Relaxed structures: Fm-3m Xe(100) on Fd-3m Si(100)

4 cells of Xe(100) on 5 of Si(100), with [01-1] along [01-3]; the film is strained by −0.8% and −0.8% in the plane and +1.6% along its normal. The learned potential PET-MAD placed the film on the substrate, for up to three pairs of terminations. DFT then relaxed up to 6 Å on each side of the interface, with the rest of the substrate held and the rest of the film rigid, and the same atoms of each slab alone.

The strained slab of Fm-3m Xe(100) alone (Xe24), relaxed in r2SCAN+rVV10:
24
Lattice="3.8403 7.6806 0 -7.6806 3.8403 0 0 0 30.24" pbc="T T F"
Xe -1.663 1.264 7.17
Xe -5.5 3.187 7.163
Xe 0.26 5.103 7.178
Xe -3.578 7.026 7.169
Xe -2.625 4.142 10.382
Xe -6.455 6.076 10.383
Xe -0.701 7.982 10.378
Xe -4.532 9.914 10.38
Xe -1.647 1.274 13.558
Xe -5.488 3.195 13.558
Xe 0.273 5.115 13.558
Xe -3.567 7.035 13.558
Xe -2.607 4.155 16.669
Xe -6.448 6.075 16.669
Xe -0.687 7.995 16.669
Xe -4.528 9.915 16.669
Xe -1.657 1.269 19.865
Xe -5.498 3.189 19.865
Xe 0.263 5.109 19.865
Xe -3.578 7.029 19.865
Xe -2.625 4.151 23.077
Xe -6.465 6.072 23.077
Xe -0.705 7.992 23.077
Xe -4.545 9.912 23.077
